Relaxed structures from a DFT study of Mn at the coincidence interface of Cu(111) with N-terminated WC-type TaN(0001)

They can include metastable forms and reference structures, such as a clean host or a free molecule. Learned potentials proposed many of the starting structures, and made any amorphous part.

A slab (Cu83MnN36Ta27, net moment 0.2 μB), relaxed in r2SCAN with the first 30 atoms held:
147
Lattice="7.5849 4.3791 0 -7.5849 4.3791 0 0 0 35.15" pbc="T T F"
Ta 0.838 1.462 13.418
Ta -1.683 2.925 13.418
Ta 3.374 2.925 13.418
Ta -4.218 4.389 13.418
Ta 0.839 4.39 13.418
Ta 5.895 4.39 13.418
Ta -1.69 5.841 13.418
Ta 3.366 5.841 13.418
Ta 0.846 7.304 13.418
N -3.373 2.926 14.565
N 1.684 2.925 14.565
N -0.845 7.305 14.565
N -0.845 1.466 14.683
N -5.901 4.385 14.675
N -0.845 4.385 14.675
N 4.212 4.385 14.675
N -3.373 5.845 14.683
N 1.684 5.845 14.683
Cu 0.448 0.782 16.236
Cu -0.899 2.927 16.236
Cu 4.157 2.927 16.236
Cu -4.612 5.067 16.236
Cu 0.445 5.067 16.236
Cu 5.502 5.067 16.236
Cu -2.08 5.161 16.236
Cu 2.977 5.161 16.236
Cu 1.629 7.306 16.236
Cu -3.373 2.926 16.441
Cu 1.684 2.925 16.441
Cu -0.845 7.305 16.441
Mn 2.527 1.465 5.39
N 1.708 2.884 6.412
N -5.877 4.426 6.411
N -3.42 5.845 6.411
N -0.843 1.465 6.486
N -3.373 2.925 6.487
N -0.853 4.37 6.463
N 4.211 4.384 6.486
N 1.701 5.844 6.463
N -0.853 7.319 6.462
Ta -1.68 2.938 7.509
Ta 0.836 4.394 7.543
Ta 5.905 4.373 7.507
Ta -1.677 5.845 7.543
Ta 3.354 5.845 7.509
Ta 0.836 7.295 7.543
Ta 0.812 1.466 7.614
Ta 3.383 2.95 7.614
Ta -4.201 4.36 7.614
N -0.841 1.466 9.113
N -3.375 2.929 9.113
N 1.683 2.927 9.089
N -5.902 4.384 9.089
N -0.841 4.392 9.1
N 4.209 4.382 9.113
N -3.371 5.845 9.089
N 1.675 5.845 9.1
N -0.841 7.298 9.1
Ta 0.84 1.466 10.516
Ta -1.687 2.926 10.505
Ta 3.369 2.927 10.516
Ta -4.215 4.384 10.516
Ta 0.84 4.387 10.504
Ta 5.898 4.385 10.505
Ta -1.686 5.845 10.504
Ta 3.368 5.845 10.505
Ta 0.84 7.304 10.504
N -0.847 1.466 11.93
N -3.372 2.924 11.924
N 1.683 2.927 11.926
N -5.902 4.384 11.932
N -0.845 4.385 11.927
N 4.213 4.388 11.929
N -3.372 5.845 11.933
N 1.684 5.845 11.927
N -0.845 7.306 11.921
Cu -5.902 4.385 18.299
Cu -0.846 4.384 18.298
Cu 4.211 4.385 18.298
Cu -2.103 2.175 18.365
Cu 0.398 2.2 18.366
Cu 2.953 2.175 18.366
Cu -3.359 4.401 18.366
Cu 1.698 4.401 18.364
Cu 6.754 4.4 18.365
Cu -2.131 6.579 18.366
Cu 0.424 6.554 18.365
Cu 2.926 6.58 18.366
Cu -0.845 1.465 20.435
Cu 1.681 1.458 20.414
Cu -4.642 3.662 20.414
Cu -2.102 3.656 20.412
Cu 0.417 3.66 20.411
Cu 2.954 3.657 20.412
Cu 5.47 3.661 20.411
Cu -3.375 5.845 20.438
Cu -0.849 5.836 20.411
Cu 1.682 5.846 20.434
Cu 4.209 5.839 20.411
Cu 0.426 8.035 20.411
Cu 0.423 0.734 22.488
Cu -3.371 2.927 22.476
Cu -0.841 2.927 22.483
Cu 1.686 2.926 22.476
Cu 4.211 2.928 22.488
Cu -4.638 5.115 22.494
Cu -2.108 5.114 22.488
Cu 0.418 5.115 22.484
Cu 2.95 5.118 22.483
Cu 5.475 5.115 22.484
Cu -0.846 7.303 22.471
Cu 1.684 7.31 22.488
Cu -2.104 2.199 24.544
Cu 0.43 2.194 24.548
Cu -0.841 4.383 24.547
Cu 1.689 4.388 24.544
Cu 4.211 4.39 24.547
Cu 6.742 4.382 24.544
Cu -2.112 6.574 24.548
Cu 0.418 6.578 24.544
Cu 2.951 6.586 24.548
Cu 2.95 2.196 24.559
Cu -5.896 4.389 24.561
Cu -3.372 4.387 24.559
Cu -0.838 1.469 26.594
Cu 1.708 1.456 26.646
Cu 2.95 3.648 26.606
Cu -4.633 3.682 26.646
Cu -2.114 3.662 26.606
Cu 0.423 3.654 26.597
Cu 5.479 3.655 26.595
Cu -3.389 5.836 26.642
Cu -0.844 5.848 26.595
Cu 1.689 5.85 26.595
Cu 4.212 5.849 26.597
Cu 0.432 8.042 26.605
Cu 0.397 0.736 28.616
Cu -3.357 2.907 28.619
Cu -0.84 2.926 28.646
Cu 1.675 2.949 28.619
Cu 4.224 2.949 28.616
Cu -2.083 5.115 28.616
Cu 2.95 5.12 28.646
Cu -0.846 7.304 28.643
Cu 1.672 7.286 28.616
Cu 0.421 5.116 28.651
Cu 5.478 5.117 28.651

A slab (Cu83MnN36Ta27, net moment 4.6 μB), relaxed in r2SCAN with the first 30 atoms held:
147
Lattice="7.5849 4.3791 0 -7.5849 4.3791 0 0 0 35.15" pbc="T T F"
Ta 0.838 1.462 13.418
Ta -1.683 2.925 13.418
Ta 3.374 2.925 13.418
Ta -4.218 4.389 13.418
Ta 0.839 4.39 13.418
Ta 5.895 4.39 13.418
Ta -1.69 5.841 13.418
Ta 3.366 5.841 13.418
Ta 0.846 7.304 13.418
N -3.373 2.926 14.565
N 1.684 2.925 14.565
N -0.845 7.305 14.565
N -0.845 1.466 14.683
N -5.901 4.385 14.675
N -0.845 4.385 14.675
N 4.212 4.385 14.675
N -3.373 5.845 14.683
N 1.684 5.845 14.683
Cu 0.448 0.782 16.236
Cu -0.899 2.927 16.236
Cu 4.157 2.927 16.236
Cu -4.612 5.067 16.236
Cu 0.445 5.067 16.236
Cu 5.502 5.067 16.236
Cu -2.08 5.161 16.236
Cu 2.977 5.161 16.236
Cu 1.629 7.306 16.236
Cu -3.373 2.926 16.441
Cu 1.684 2.925 16.441
Cu -0.845 7.305 16.441
N -0.844 1.463 6.495
N -3.372 2.923 6.495
N 1.685 2.923 6.495
N -5.9 4.383 6.495
N -0.844 4.383 6.495
N 4.213 4.383 6.495
N -3.372 5.843 6.495
N 1.684 5.843 6.495
N -0.844 7.302 6.495
Ta 0.84 1.466 7.538
Ta -1.688 2.926 7.539
Ta 3.368 2.926 7.539
Ta -4.217 4.386 7.539
Ta 0.84 4.386 7.538
Ta 5.896 4.386 7.539
Ta -1.688 5.845 7.538
Ta 3.368 5.845 7.539
Ta 0.84 7.305 7.538
N -0.845 1.466 9.103
N -3.373 2.926 9.104
N 1.683 2.925 9.104
N -5.902 4.386 9.103
N -0.845 4.385 9.103
N 4.211 4.385 9.103
N -3.374 5.845 9.103
N 1.683 5.845 9.103
N -0.845 7.305 9.103
Ta 0.841 1.466 10.509
Ta -1.688 2.925 10.509
Ta 3.369 2.925 10.509
Ta -4.216 4.385 10.509
Ta 0.841 4.385 10.509
Ta 5.897 4.385 10.509
Ta -1.688 5.845 10.509
Ta 3.369 5.845 10.509
Ta 0.84 7.305 10.509
N -0.845 1.466 11.931
N -3.373 2.925 11.925
N 1.683 2.925 11.925
N -5.901 4.385 11.93
N -0.845 4.385 11.93
N 4.212 4.385 11.93
N -3.373 5.845 11.931
N 1.683 5.845 11.931
N -0.845 7.304 11.925
Cu -5.903 4.384 18.298
Cu -0.846 4.384 18.298
Cu 4.211 4.384 18.298
Cu -2.103 2.174 18.365
Cu 0.398 2.199 18.365
Cu 2.953 2.174 18.365
Cu -3.359 4.401 18.365
Cu 1.698 4.401 18.365
Cu 6.754 4.4 18.365
Cu -2.131 6.578 18.365
Cu 0.424 6.554 18.365
Cu 2.926 6.579 18.365
Cu -0.846 1.465 20.434
Cu 1.68 1.457 20.411
Cu -4.643 3.661 20.411
Cu -2.104 3.656 20.41
Cu 0.414 3.659 20.41
Cu 2.953 3.656 20.41
Cu 5.469 3.659 20.41
Cu -3.376 5.844 20.435
Cu -0.851 5.836 20.41
Cu 1.681 5.845 20.434
Cu 4.207 5.837 20.41
Cu 0.425 8.035 20.41
Cu 0.421 0.734 22.486
Cu -3.374 2.926 22.473
Cu -0.845 2.927 22.483
Cu 1.684 2.924 22.473
Cu 4.21 2.926 22.486
Cu -4.64 5.114 22.49
Cu -2.11 5.114 22.486
Cu 0.416 5.114 22.483
Cu 2.947 5.114 22.483
Cu 5.473 5.114 22.483
Cu -0.846 7.304 22.47
Cu 1.684 7.308 22.486
Cu -2.114 2.195 24.543
Cu 0.418 2.195 24.547
Cu -0.849 4.385 24.546
Cu 1.681 4.381 24.543
Cu 4.209 4.382 24.546
Cu 6.739 4.384 24.543
Cu -2.11 6.574 24.547
Cu 0.417 6.575 24.543
Cu 2.946 6.574 24.547
Cu 2.944 2.193 24.553
Cu -5.903 4.384 24.555
Cu -3.377 4.383 24.553
Cu -0.85 1.47 26.6
Cu 1.686 1.463 26.624
Cu -4.638 3.659 26.624
Cu -2.113 3.657 26.606
Cu 0.413 3.656 26.601
Cu 2.947 3.652 26.606
Cu 5.481 3.657 26.602
Cu -3.376 5.843 26.622
Cu -0.841 5.849 26.602
Cu 1.684 5.839 26.6
Cu 4.209 5.84 26.601
Cu 0.421 8.036 26.606
Cu 0.417 5.113 28.649
Cu 5.474 5.114 28.649
Cu 0.383 0.732 28.651
Cu -3.356 2.896 28.651
Cu -0.845 2.924 28.652
Cu 1.666 2.955 28.652
Cu 4.226 2.955 28.651
Cu -2.076 5.113 28.651
Cu 2.946 5.115 28.652
Cu -0.848 7.303 28.652
Cu 1.662 7.275 28.651
Mn -4.64 5.114 28.894
